Relaxed structures from a DFT study of Mn on Mo's site in free-standing monolayer 2H-MoSe2

They can include metastable forms and reference structures, such as a clean host or a free molecule. Learned potentials proposed many of the starting structures, and made any amorphous part.

A slab (MnMo35Se72, charge +2, net moment 3 μB), relaxed in r2SCAN+rVV10:
108
Lattice="19.822 0 0 -9.911 17.1663 0 0 0 19" pbc="T T F"
Se 3.306 1.898 7.837
Se 6.608 1.907 7.838
Se 9.907 1.909 7.838
Se 13.198 1.909 7.839
Se 16.489 1.923 7.841
Se -1.655 4.784 7.813
Se 1.643 4.76 7.831
Se 4.956 4.765 7.844
Se 8.256 4.767 7.84
Se 11.553 4.773 7.841
Se 14.856 4.781 7.84
Se -3.307 7.63 7.842
Se 0.006 7.624 7.846
Se 3.307 7.621 7.84
Se 6.605 7.63 7.839
Se 9.91 7.632 7.84
Se 13.211 7.631 7.838
Se -4.947 10.486 7.84
Se -1.645 10.483 7.839
Se 1.656 10.487 7.841
Se 4.964 10.491 7.84
Se 8.262 10.49 7.843
Se 11.563 10.489 7.838
Se -6.585 13.335 7.835
Se -3.292 13.344 7.839
Se 0.009 13.348 7.839
Se 3.311 13.348 7.846
Se 6.609 13.361 7.832
Se 9.92 13.353 7.836
Se -4.93 16.201 7.835
Se -1.645 16.207 7.84
Se 1.649 16.214 7.842
Se 4.939 16.206 7.813
Se -0.018 1.831 7.928
Se -8.234 16.197 7.857
Se 8.314 16.265 7.927
Mo 6.618 0.001 9.5
Mo 9.908 0.003 9.5
Mo 16.431 0.017 9.5
Mo 1.673 2.874 9.5
Mo 4.955 2.853 9.5
Mo 8.256 2.858 9.501
Mo 11.554 2.863 9.5
Mo 14.843 2.874 9.5
Mo 18.111 2.927 9.5
Mo -3.3 5.719 9.5
Mo -0.008 5.704 9.5
Mo 3.295 5.712 9.5
Mo 6.608 5.724 9.5
Mo 9.902 5.726 9.5
Mo 13.208 5.728 9.5
Mo -1.651 8.578 9.5
Mo 1.662 8.579 9.5
Mo 4.956 8.583 9.5
Mo 8.257 8.58 9.5
Mo 11.563 8.586 9.5
Mo 14.862 8.583 9.5
Mo -3.294 11.439 9.5
Mo 0.003 11.442 9.5
Mo 3.312 11.436 9.5
Mo 9.917 11.448 9.5
Mo 13.219 11.433 9.5
Mo 6.612 11.454 9.5
Mo -8.23 14.279 9.5
Mo -4.942 14.297 9.5
Mo -1.643 14.298 9.5
Mo 1.657 14.306 9.5
Mo 4.966 14.321 9.5
Mo 8.259 14.28 9.5
Mn -9.763 17.077 9.5
Mo -6.571 17.153 9.5
Mo 3.307 17.164 9.5
Se -0.019 1.831 11.071
Se -8.234 16.197 11.143
Se 8.314 16.265 11.073
Se 3.306 1.898 11.163
Se 6.608 1.907 11.163
Se 9.907 1.909 11.162
Se 13.199 1.909 11.161
Se 16.489 1.923 11.159
Se -1.655 4.783 11.187
Se 1.643 4.76 11.169
Se 4.956 4.765 11.157
Se 8.256 4.767 11.161
Se 11.553 4.773 11.159
Se 14.856 4.781 11.161
Se -3.307 7.63 11.158
Se 0.006 7.624 11.155
Se 3.307 7.621 11.161
Se 6.605 7.63 11.162
Se 9.91 7.632 11.161
Se 13.211 7.631 11.162
Se -4.948 10.486 11.161
Se -1.645 10.483 11.161
Se 1.656 10.487 11.16
Se 4.964 10.491 11.161
Se 8.262 10.49 11.157
Se 11.563 10.489 11.162
Se -6.585 13.335 11.166
Se -3.292 13.344 11.162
Se 0.009 13.348 11.161
Se 3.311 13.348 11.155
Se 6.609 13.362 11.168
Se 9.92 13.353 11.164
Se -4.931 16.201 11.166
Se -1.645 16.207 11.161
Se 1.649 16.214 11.158
Se 4.94 16.206 11.186

A slab (MnMo35Se72, charge +2, net moment 5 μB), relaxed in r2SCAN+rVV10:
108
Lattice="19.822 0 0 -9.911 17.1663 0 0 0 19" pbc="T T F"
Se 3.328 1.909 7.846
Se 6.621 1.907 7.838
Se 9.911 1.911 7.838
Se 13.201 1.907 7.838
Se 16.494 1.909 7.847
Se -1.649 4.779 7.813
Se 1.649 4.779 7.813
Se 4.964 4.778 7.842
Se 8.265 4.772 7.84
Se 11.558 4.772 7.84
Se 14.858 4.778 7.842
Se -3.309 7.626 7.84
Se 0 7.624 7.848
Se 3.309 7.626 7.84
Se 6.609 7.632 7.837
Se 9.911 7.636 7.839
Se 13.213 7.632 7.837
Se -4.953 10.488 7.838
Se -1.648 10.482 7.838
Se 1.648 10.482 7.838
Se 4.953 10.488 7.838
Se 8.262 10.493 7.842
Se 11.56 10.493 7.842
Se -6.587 13.342 7.833
Se -3.296 13.34 7.841
Se 0 13.346 7.838
Se 3.296 13.34 7.841
Se 6.588 13.342 7.833
Se 9.911 13.364 7.835
Se -4.909 16.195 7.812
Se -1.64 16.208 7.839
Se 1.64 16.208 7.839
Se 4.909 16.195 7.812
Se -8.235 16.222 7.893
Se 8.235 16.222 7.893
Se 0 1.815 7.954
Mo 9.911 0.003 9.5
Mo 1.705 2.93 9.5
Mo 4.977 2.869 9.5
Mo 8.262 2.861 9.5
Mo 11.561 2.861 9.5
Mo 14.846 2.869 9.5
Mo 18.117 2.93 9.5
Mo -3.295 5.717 9.5
Mo 0 5.701 9.5
Mo 3.295 5.717 9.5
Mo 6.616 5.73 9.5
Mo 9.911 5.731 9.5
Mo 13.207 5.73 9.5
Mo -1.66 8.578 9.5
Mo 1.66 8.578 9.5
Mo 4.959 8.585 9.5
Mo 8.257 8.585 9.5
Mo 11.566 8.585 9.5
Mo 14.863 8.585 9.5
Mo -6.604 11.439 9.5
Mo -3.298 11.433 9.5
Mo 0 11.44 9.5
Mo 3.299 11.433 9.5
Mo 6.604 11.439 9.5
Mo 9.911 11.461 9.5
Mo -8.231 14.271 9.5
Mo -4.944 14.309 9.5
Mo -1.649 14.298 9.5
Mo 1.649 14.298 9.5
Mo 4.944 14.309 9.5
Mo 8.231 14.271 9.5
Mn 9.911 16.991 9.5
Mo -6.489 17.159 9.5
Mo -3.289 17.162 9.5
Mo 3.289 17.162 9.5
Mo 6.49 17.158 9.5
Se 0 1.815 11.046
Se -8.235 16.222 11.107
Se 8.235 16.222 11.108
Se 3.328 1.909 11.153
Se 6.621 1.907 11.162
Se 9.911 1.911 11.161
Se 13.201 1.907 11.162
Se 16.494 1.909 11.154
Se -1.649 4.779 11.187
Se 1.649 4.779 11.187
Se 4.964 4.778 11.158
Se 8.264 4.772 11.16
Se 11.558 4.772 11.16
Se 14.858 4.778 11.158
Se -3.309 7.626 11.159
Se 0 7.624 11.152
Se 3.309 7.626 11.159
Se 6.609 7.632 11.163
Se 9.911 7.636 11.16
Se 13.213 7.632 11.163
Se -4.953 10.488 11.162
Se -1.648 10.482 11.162
Se 1.648 10.482 11.162
Se 4.953 10.488 11.162
Se 8.262 10.493 11.158
Se 11.56 10.493 11.158
Se -6.587 13.342 11.167
Se -3.296 13.34 11.158
Se 0 13.346 11.161
Se 3.296 13.34 11.158
Se 6.588 13.342 11.167
Se 9.911 13.363 11.166
Se -4.909 16.195 11.188
Se -1.64 16.208 11.161
Se 1.64 16.208 11.161
Se 4.909 16.195 11.188

A slab (MnMo35Se72, charge +2, net moment 1 μB), relaxed in r2SCAN+rVV10:
108
Lattice="19.822 0 0 -9.911 17.1663 0 0 0 19" pbc="T T F"
Se 3.311 1.912 7.838
Se 6.612 1.907 7.841
Se 9.909 1.908 7.839
Se 13.213 1.911 7.839
Se 16.516 1.908 7.834
Se -1.648 4.775 7.832
Se 1.652 4.771 7.831
Se 4.957 4.77 7.84
Se 8.261 4.771 7.841
Se 11.563 4.767 7.84
Se 14.862 4.769 7.84
Se -3.303 7.626 7.84
Se -0.002 7.629 7.842
Se 3.306 7.629 7.842
Se 6.61 7.627 7.839
Se 9.909 7.627 7.84
Se 13.215 7.631 7.838
Se -4.96 10.489 7.841
Se -1.651 10.492 7.841
Se 1.654 10.488 7.84
Se 4.956 10.489 7.841
Se 8.26 10.488 7.838
Se 11.564 10.485 7.841
Se -3.302 13.35 7.843
Se 6.604 13.349 7.83
Se 9.909 13.344 7.836
Se -6.602 13.353 7.831
Se -0.002 13.351 7.84
Se 3.304 13.353 7.84
Se -4.955 16.208 7.831
Se -1.652 16.217 7.841
Se 1.654 16.213 7.84
Se 4.95 16.207 7.831
Se -0.002 1.859 7.898
Se -8.3 16.235 7.897
Se 8.301 16.238 7.898
Mn 0.005 -0.001 9.5
Mo 3.329 0.007 9.501
Mo 9.914 0.002 9.5
Mo 13.218 0.004 9.499
Mo 16.489 0.005 9.499
Mo 1.668 2.879 9.5
Mo 4.962 2.864 9.501
Mo 8.261 2.864 9.501
Mo 11.56 2.859 9.5
Mo 14.869 2.86 9.499
Mo 18.15 2.883 9.499
Mo 0.004 5.716 9.5
Mo 3.302 5.718 9.501
Mo 6.606 5.72 9.501
Mo 9.914 5.721 9.5
Mo 13.213 5.726 9.5
Mo 16.517 5.716 9.5
Mo -4.955 8.58 9.5
Mo -1.654 8.584 9.5
Mo 1.651 8.58 9.5
Mo 4.961 8.581 9.5
Mo 8.258 8.585 9.5
Mo 11.562 8.578 9.5
Mo -3.308 11.439 9.5
Mo 0.004 11.443 9.5
Mo 3.304 11.447 9.5
Mo 6.611 11.445 9.5
Mo 9.912 11.439 9.5
Mo -6.61 11.45 9.5
Mo -4.959 14.308 9.5
Mo -1.652 14.31 9.5
Mo 1.651 14.305 9.499
Mo 4.963 14.306 9.499
Mo 8.25 14.281 9.499
Mo 11.57 14.278 9.5
Mo -3.311 17.164 9.501
Se -0.003 1.859 11.101
Se -8.3 16.235 11.103
Se 8.3 16.238 11.1
Se 3.31 1.912 11.164
Se 6.612 1.907 11.161
Se 9.91 1.907 11.161
Se 13.213 1.91 11.159
Se 16.515 1.908 11.164
Se -1.648 4.775 11.168
Se 1.651 4.771 11.169
Se 4.957 4.77 11.162
Se 8.261 4.771 11.161
Se 11.564 4.767 11.16
Se 14.862 4.769 11.159
Se -3.304 7.626 11.159
Se -0.002 7.629 11.159
Se 3.306 7.629 11.159
Se 6.61 7.627 11.162
Se 9.909 7.628 11.16
Se 13.215 7.63 11.161
Se -4.96 10.489 11.159
Se -1.651 10.492 11.159
Se 1.655 10.488 11.16
Se 4.956 10.49 11.158
Se 8.26 10.489 11.161
Se 11.564 10.485 11.159
Se -3.302 13.35 11.157
Se 6.603 13.349 11.168
Se 9.909 13.344 11.163
Se -6.602 13.353 11.169
Se -0.001 13.352 11.159
Se 3.305 13.353 11.158
Se -4.955 16.208 11.17
Se -1.651 16.217 11.159
Se 1.655 16.213 11.158
Se 4.951 16.207 11.167

A slab (MnMo35Se72, charge +1), relaxed in r2SCAN+rVV10:
108
Lattice="19.822 0 0 -9.911 17.1663 0 0 0 19" pbc="T T F"
Se 3.31 1.91 7.838
Se 6.611 1.908 7.841
Se 9.911 1.908 7.84
Se 13.212 1.908 7.842
Se 16.512 1.909 7.839
Se -1.65 4.771 7.833
Se 1.648 4.771 7.833
Se 4.958 4.77 7.84
Se 8.26 4.768 7.841
Se 11.562 4.768 7.841
Se 14.863 4.769 7.841
Se -3.306 7.627 7.842
Se -0.001 7.628 7.843
Se 3.305 7.627 7.842
Se 6.608 7.628 7.84
Se 9.91 7.627 7.841
Se 13.213 7.628 7.84
Se -4.958 10.489 7.842
Se -1.653 10.489 7.841
Se 1.652 10.489 7.842
Se 4.957 10.489 7.842
Se 8.258 10.486 7.841
Se 11.562 10.486 7.841
Se 9.911 13.344 7.838
Se -6.603 13.35 7.833
Se -3.304 13.351 7.843
Se 0 13.352 7.841
Se 3.304 13.351 7.844
Se 6.603 13.351 7.834
Se -4.953 16.207 7.832
Se -1.652 16.214 7.842
Se 1.653 16.214 7.843
Se 4.954 16.208 7.834
Se 0 1.856 7.901
Se -8.301 16.235 7.899
Se 8.302 16.237 7.902
Mn 0.001 -0.001 9.501
Mo 3.331 0.004 9.5
Mo 6.603 0 9.499
Mo 9.911 0.003 9.5
Mo 13.22 0 9.501
Mo 16.493 0.005 9.502
Mo 1.67 2.879 9.5
Mo 4.96 2.863 9.499
Mo 8.261 2.86 9.499
Mo 11.561 2.86 9.5
Mo 14.862 2.863 9.5
Mo 18.153 2.879 9.5
Mo -0.001 5.716 9.5
Mo 3.302 5.716 9.499
Mo 6.608 5.722 9.499
Mo 9.91 5.721 9.499
Mo 13.213 5.722 9.499
Mo 16.519 5.717 9.5
Mo -1.654 8.581 9.499
Mo 1.653 8.581 9.499
Mo 4.958 8.581 9.499
Mo 8.259 8.581 9.499
Mo 11.562 8.581 9.499
Mo 14.863 8.581 9.499
Mo -3.306 11.442 9.499
Mo 0 11.443 9.499
Mo 3.305 11.443 9.5
Mo 6.61 11.447 9.5
Mo 9.91 11.439 9.5
Mo 13.211 11.446 9.5
Mo -4.961 14.308 9.5
Mo -1.652 14.306 9.499
Mo 1.652 14.306 9.5
Mo 4.961 14.308 9.501
Mo 8.252 14.279 9.501
Mo 11.571 14.278 9.5
Se 0 1.856 11.1
Se -8.299 16.235 11.102
Se 8.304 16.236 11.101
Se 3.311 1.91 11.161
Se 6.611 1.908 11.157
Se 9.911 1.908 11.159
Se 13.211 1.908 11.159
Se 16.512 1.911 11.163
Se -1.65 4.772 11.166
Se 1.649 4.772 11.166
Se 4.958 4.77 11.158
Se 8.26 4.768 11.157
Se 11.561 4.768 11.157
Se 14.863 4.77 11.159
Se -3.306 7.627 11.156
Se -0.001 7.629 11.156
Se 3.305 7.627 11.156
Se 6.608 7.628 11.158
Se 9.91 7.627 11.158
Se 13.213 7.628 11.159
Se -4.958 10.489 11.157
Se -1.653 10.489 11.157
Se 1.652 10.489 11.157
Se 4.957 10.489 11.157
Se 8.258 10.486 11.158
Se 11.563 10.486 11.158
Se -6.602 13.35 11.167
Se 9.911 13.343 11.163
Se -3.304 13.351 11.156
Se 0 13.351 11.158
Se 3.304 13.351 11.156
Se 6.603 13.35 11.167
Se -4.952 16.208 11.167
Se -1.652 16.214 11.157
Se 1.652 16.214 11.157
Se 4.953 16.208 11.168

A slab (MnMo35Se72, charge +1, net moment 2 μB), relaxed in r2SCAN+rVV10:
108
Lattice="19.822 0 0 -9.911 17.1663 0 0 0 19" pbc="T T F"
Se 3.307 1.902 7.84
Se 6.61 1.906 7.84
Se 9.904 1.909 7.84
Se 13.197 1.911 7.841
Se 16.49 1.923 7.842
Se -1.655 4.785 7.816
Se 1.645 4.761 7.833
Se 4.955 4.766 7.844
Se 8.255 4.77 7.841
Se 11.555 4.772 7.842
Se 14.854 4.781 7.841
Se -3.306 7.629 7.843
Se 0.003 7.624 7.847
Se 3.306 7.624 7.842
Se 6.607 7.629 7.841
Se 9.907 7.631 7.841
Se 13.209 7.633 7.84
Se -4.95 10.485 7.841
Se -1.646 10.486 7.841
Se 1.657 10.487 7.842
Se 4.961 10.49 7.842
Se 8.26 10.491 7.843
Se 11.565 10.487 7.84
Se -6.586 13.337 7.836
Se -3.291 13.344 7.841
Se 0.006 13.348 7.841
Se 3.309 13.351 7.847
Se 6.61 13.36 7.833
Se 9.917 13.35 7.84
Se -4.933 16.2 7.836
Se -1.645 16.21 7.842
Se 1.65 16.214 7.843
Se 4.938 16.206 7.816
Se -0.02 1.83 7.929
Se -8.235 16.198 7.86
Se 8.315 16.268 7.928
Mo 6.615 -0.001 9.5
Mo 9.911 0.003 9.5
Mo 13.216 0 9.5
Mo 16.431 0.017 9.5
Mo 1.668 2.873 9.5
Mo 4.958 2.855 9.5
Mo 8.256 2.862 9.5
Mo 11.551 2.863 9.5
Mo 14.844 2.873 9.5
Mo 18.111 2.927 9.5
Mo -3.304 5.719 9.5
Mo -0.006 5.704 9.5
Mo 3.297 5.714 9.5
Mo 6.605 5.723 9.5
Mo 9.905 5.725 9.5
Mo 13.207 5.731 9.5
Mo -1.652 8.58 9.5
Mo 1.657 8.579 9.5
Mo 4.959 8.581 9.5
Mo 8.257 8.584 9.5
Mo 11.56 8.584 9.5
Mo 14.863 8.581 9.5
Mo -6.603 11.437 9.5
Mo -3.297 11.438 9.5
Mo 0.006 11.44 9.5
Mo 3.31 11.44 9.5
Mo 9.917 11.444 9.5
Mo 6.61 11.453 9.5
Mo -8.232 14.279 9.5
Mo -4.942 14.297 9.5
Mo -1.644 14.302 9.5
Mo 1.654 14.306 9.5
Mo 4.967 14.318 9.5
Mo 8.257 14.284 9.5
Mn -9.764 17.08 9.5
Mo -6.571 17.155 9.5
Se -0.021 1.83 11.071
Se -8.235 16.198 11.14
Se 8.315 16.268 11.072
Se 3.307 1.902 11.16
Se 6.61 1.906 11.16
Se 9.905 1.909 11.161
Se 13.197 1.911 11.159
Se 16.49 1.923 11.158
Se -1.655 4.785 11.184
Se 1.645 4.761 11.167
Se 4.955 4.766 11.157
Se 8.256 4.77 11.159
Se 11.555 4.772 11.158
Se 14.854 4.781 11.159
Se -3.306 7.629 11.157
Se 0.003 7.624 11.153
Se 3.306 7.624 11.158
Se 6.607 7.629 11.16
Se 9.907 7.631 11.159
Se 13.209 7.633 11.161
Se -4.95 10.485 11.159
Se -1.646 10.486 11.159
Se 1.657 10.487 11.158
Se 4.961 10.49 11.158
Se 8.26 10.492 11.157
Se 11.565 10.487 11.16
Se -6.586 13.337 11.164
Se -3.291 13.344 11.159
Se 0.007 13.348 11.159
Se 3.31 13.351 11.153
Se 6.61 13.36 11.167
Se 9.917 13.35 11.16
Se -4.933 16.2 11.165
Se -1.645 16.21 11.159
Se 1.65 16.214 11.157
Se 4.938 16.206 11.184

A slab (MnMo35Se72, net moment 1 μB), relaxed in r2SCAN+rVV10:
108
Lattice="19.822 0 0 -9.911 17.1663 0 0 0 19" pbc="T T F"
Se 3.346 1.932 7.827
Se 6.626 1.91 7.844
Se 9.918 1.907 7.841
Se 13.216 1.903 7.842
Se 16.524 1.896 7.846
Se -1.637 4.753 7.836
Se 1.658 4.763 7.831
Se 4.967 4.783 7.844
Se 8.268 4.773 7.842
Se 11.569 4.769 7.843
Se 14.872 4.762 7.844
Se -3.303 7.621 7.845
Se 0 7.62 7.847
Se 3.303 7.628 7.841
Se 6.611 7.635 7.842
Se 9.915 7.634 7.843
Se 13.217 7.63 7.842
Se -4.962 10.495 7.845
Se -1.658 10.486 7.842
Se 1.644 10.484 7.842
Se 4.948 10.485 7.843
Se 8.257 10.493 7.843
Se 11.561 10.498 7.845
Se -0.008 13.347 7.842
Se 3.289 13.342 7.842
Se 6.581 13.338 7.834
Se -6.612 13.371 7.836
Se -3.311 13.355 7.846
Se 9.905 13.362 7.846
Se -4.957 16.22 7.831
Se -1.653 16.212 7.84
Se 1.644 16.208 7.842
Se 4.931 16.196 7.834
Se 0.026 1.816 7.921
Se 8.245 16.205 7.882
Se -8.324 16.28 7.92
Mo 9.909 -0.001 9.5
Mo 3.358 0.061 9.5
Mo -1.65 2.865 9.501
Mo 1.731 2.878 9.501
Mo 4.98 2.875 9.499
Mo 8.273 2.865 9.499
Mo 11.569 2.859 9.5
Mo 14.868 2.853 9.501
Mo -3.293 5.708 9.5
Mo 0.006 5.705 9.5
Mo 3.301 5.726 9.5
Mo 6.618 5.732 9.499
Mo 9.918 5.726 9.499
Mo 13.221 5.722 9.5
Mo -1.653 8.579 9.5
Mo 1.652 8.579 9.5
Mo 4.954 8.581 9.5
Mo 8.261 8.589 9.5
Mo 11.567 8.588 9.5
Mo 14.865 8.582 9.5
Mo -3.308 11.444 9.499
Mo -0.007 11.439 9.5
Mo 3.295 11.437 9.5
Mo 6.599 11.44 9.501
Mo 9.905 11.449 9.501
Mo -6.613 11.46 9.5
Mo -8.254 14.304 9.501
Mo -4.966 14.318 9.5
Mo -1.655 14.307 9.499
Mo 1.642 14.3 9.5
Mo 4.939 14.295 9.501
Mo 8.219 14.276 9.502
Mo 6.562 17.146 9.502
Mn 9.807 17.106 9.502
Mo -3.301 17.161 9.499
Mo 3.296 17.16 9.501
Se 0.026 1.817 11.082
Se 8.245 16.204 11.123
Se -8.323 16.28 11.082
Se 3.347 1.932 11.173
Se 6.626 1.91 11.155
Se 9.918 1.907 11.158
Se 13.216 1.903 11.158
Se 16.524 1.897 11.157
Se -1.637 4.754 11.165
Se 1.658 4.764 11.17
Se 4.967 4.783 11.155
Se 8.268 4.773 11.157
Se 11.569 4.769 11.156
Se 14.872 4.763 11.156
Se -3.303 7.621 11.154
Se 0 7.62 11.153
Se 3.303 7.628 11.159
Se 6.611 7.635 11.158
Se 9.915 7.634 11.156
Se 13.217 7.63 11.158
Se -4.961 10.494 11.154
Se -1.658 10.486 11.157
Se 1.644 10.484 11.158
Se 4.948 10.484 11.158
Se 8.257 10.492 11.159
Se 11.561 10.497 11.156
Se -0.009 13.347 11.157
Se 3.288 13.342 11.159
Se 6.581 13.337 11.169
Se -6.611 13.371 11.165
Se -3.311 13.355 11.153
Se 9.906 13.361 11.157
Se -4.956 16.22 11.169
Se -1.653 16.212 11.158
Se 1.643 16.208 11.158
Se 4.93 16.196 11.169

A slab (MnMo35Se72, net moment 3 μB), relaxed in r2SCAN+rVV10:
108
Lattice="19.822 0 0 -9.911 17.1663 0 0 0 19" pbc="T T F"
Se 3.341 1.919 7.826
Se 6.623 1.908 7.843
Se 9.913 1.909 7.84
Se 13.207 1.907 7.843
Se -1.644 4.785 7.814
Se 1.654 4.754 7.834
Se 4.962 4.778 7.844
Se 8.263 4.774 7.841
Se 11.563 4.772 7.844
Se 14.865 4.774 7.842
Se -3.303 7.628 7.845
Se 0.005 7.623 7.847
Se 3.305 7.626 7.84
Se 6.611 7.635 7.841
Se 9.912 7.636 7.842
Se 13.214 7.635 7.841
Se -4.952 10.491 7.843
Se -1.649 10.486 7.84
Se 1.651 10.484 7.841
Se 4.953 10.486 7.841
Se 8.26 10.498 7.844
Se 11.564 10.497 7.842
Se -3.297 13.348 7.843
Se -0.001 13.345 7.84
Se 3.295 13.342 7.845
Se 6.589 13.347 7.831
Se -6.591 13.352 7.834
Se 9.914 13.367 7.847
Se -4.936 16.211 7.832
Se -1.646 16.209 7.839
Se 1.641 16.209 7.842
Se 4.911 16.19 7.809
Se -0.002 1.81 7.942
Se 16.511 1.906 7.856
Se -8.249 16.228 7.875
Se 8.254 16.235 7.912
Mo 3.372 0.042 9.499
Mo 9.908 0.001 9.499
Mo -1.676 2.936 9.499
Mo 1.724 2.866 9.499
Mo 4.974 2.868 9.499
Mo 8.269 2.866 9.499
Mo 11.56 2.861 9.499
Mo 14.853 2.869 9.5
Mo -3.295 5.717 9.499
Mo -0.002 5.706 9.499
Mo 3.298 5.724 9.499
Mo 6.614 5.73 9.499
Mo 9.912 5.728 9.499
Mo 13.216 5.73 9.499
Mo -4.956 8.584 9.499
Mo -1.649 8.581 9.499
Mo 1.657 8.579 9.499
Mo 4.956 8.582 9.499
Mo 8.26 8.59 9.499
Mo 11.565 8.589 9.499
Mo -6.603 11.448 9.499
Mo -3.298 11.44 9.499
Mo 0 11.439 9.499
Mo 3.301 11.436 9.499
Mo 6.6 11.447 9.5
Mo 9.915 11.453 9.5
Mo -8.225 14.296 9.499
Mo -4.947 14.305 9.499
Mo -1.646 14.303 9.499
Mo 1.645 14.301 9.499
Mo 4.946 14.306 9.5
Mo 8.225 14.274 9.5
Mn 9.969 17.021 9.5
Mo 6.483 17.146 9.5
Mo -3.29 17.16 9.499
Mo 3.295 17.158 9.5
Se -0.001 1.809 11.056
Se 16.512 1.907 11.143
Se -8.249 16.23 11.123
Se 8.255 16.235 11.088
Se 3.341 1.919 11.171
Se 6.623 1.908 11.155
Se 9.912 1.909 11.158
Se 13.207 1.907 11.157
Se -1.644 4.784 11.185
Se 1.654 4.754 11.164
Se 4.962 4.778 11.153
Se 8.263 4.774 11.157
Se 11.563 4.772 11.155
Se 14.864 4.774 11.157
Se -3.303 7.628 11.154
Se 0.005 7.623 11.152
Se 3.305 7.626 11.158
Se 6.611 7.634 11.157
Se 9.912 7.636 11.156
Se 13.214 7.635 11.158
Se -4.952 10.491 11.156
Se -1.649 10.486 11.158
Se 1.65 10.484 11.158
Se 4.953 10.486 11.158
Se 8.26 10.498 11.155
Se 11.564 10.497 11.157
Se -3.296 13.348 11.156
Se -0.001 13.345 11.158
Se 3.294 13.342 11.154
Se 6.59 13.347 11.168
Se -6.59 13.351 11.165
Se 9.913 13.367 11.153
Se -4.936 16.211 11.166
Se -1.647 16.209 11.159
Se 1.64 16.209 11.157
Se 4.91 16.19 11.191

A slab (MnMo35Se72, charge +1), relaxed in HSE06:
108
Lattice="19.6876 0 0 -9.8438 17.05 0 0 0 19" pbc="T T F"
Se 6.569 1.896 7.848
Se 9.844 1.896 7.847
Se 13.119 1.895 7.848
Se 16.398 1.9 7.85
Se 4.926 4.74 7.848
Se 8.205 4.737 7.848
Se 11.483 4.737 7.848
Se 14.761 4.741 7.848
Se -1.64 4.754 7.836
Se 1.64 4.753 7.836
Se -3.283 7.58 7.849
Se 3.283 7.579 7.849
Se 6.564 7.576 7.847
Se 9.844 7.576 7.848
Se 13.124 7.577 7.847
Se -4.921 10.417 7.849
Se -1.64 10.42 7.848
Se 1.641 10.419 7.848
Se 4.922 10.416 7.849
Se 8.202 10.413 7.848
Se 11.486 10.413 7.848
Se -6.546 13.251 7.836
Se 0.001 13.26 7.848
Se 6.548 13.252 7.836
Se 9.845 13.25 7.85
Se -4.906 16.093 7.836
Se -1.638 16.103 7.849
Se 1.638 16.103 7.849
Se 4.907 16.094 7.836
Se 0.002 1.882 7.893
Se 3.291 1.899 7.85
Se 0 7.582 7.85
Se -3.276 13.258 7.851
Se 3.278 13.259 7.85
Se -8.211 16.107 7.891
Se 8.214 16.108 7.893
Mn 0.001 -0.001 9.5
Mo 6.564 -0.001 9.5
Mo 9.844 0.003 9.5
Mo 13.124 -0.001 9.499
Mo 16.359 -0.001 9.5
Mo 4.931 2.846 9.5
Mo 8.206 2.842 9.5
Mo 11.482 2.842 9.499
Mo 14.758 2.846 9.499
Mo -1.663 2.883 9.499
Mo 1.664 2.884 9.5
Mo -3.281 5.684 9.499
Mo 0 5.684 9.5
Mo 3.281 5.684 9.5
Mo 6.564 5.685 9.5
Mo 9.844 5.683 9.5
Mo 13.124 5.685 9.5
Mo -1.643 8.526 9.5
Mo 1.643 8.526 9.5
Mo 4.925 8.523 9.5
Mo 8.203 8.522 9.5
Mo 11.485 8.522 9.5
Mo 14.763 8.523 9.5
Mo -6.561 11.366 9.5
Mo -3.281 11.364 9.5
Mo 0 11.366 9.5
Mo 3.282 11.364 9.5
Mo 6.562 11.366 9.5
Mo 9.844 11.357 9.5
Mo -8.177 14.167 9.5
Mo -4.921 14.208 9.5
Mo -1.637 14.209 9.5
Mo 1.639 14.209 9.499
Mo 4.922 14.208 9.499
Mo 8.179 14.167 9.5
Mo -6.513 17.048 9.5
Se 0.001 1.883 11.107
Se 3.291 1.899 11.149
Se 16.397 1.9 11.149
Se 0 7.582 11.149
Se -3.276 13.258 11.15
Se 3.278 13.259 11.149
Se 9.845 13.25 11.15
Se -8.211 16.107 11.109
Se 8.214 16.108 11.107
Se 6.569 1.896 11.152
Se 9.844 1.896 11.152
Se 13.12 1.896 11.151
Se 4.926 4.74 11.152
Se 8.205 4.737 11.151
Se 11.483 4.737 11.151
Se 14.762 4.74 11.151
Se -1.641 4.754 11.163
Se 1.64 4.754 11.164
Se -3.283 7.579 11.15
Se 3.283 7.579 11.15
Se 6.564 7.577 11.152
Se 9.844 7.575 11.151
Se 13.124 7.577 11.152
Se -4.921 10.416 11.151
Se -1.64 10.419 11.152
Se 1.641 10.419 11.151
Se 4.921 10.416 11.151
Se 8.201 10.413 11.151
Se 11.486 10.413 11.152
Se -6.546 13.251 11.164
Se 0.001 13.26 11.152
Se 6.548 13.252 11.163
Se -4.906 16.093 11.164
Se -1.637 16.103 11.151
Se 1.638 16.103 11.15
Se 4.907 16.094 11.163
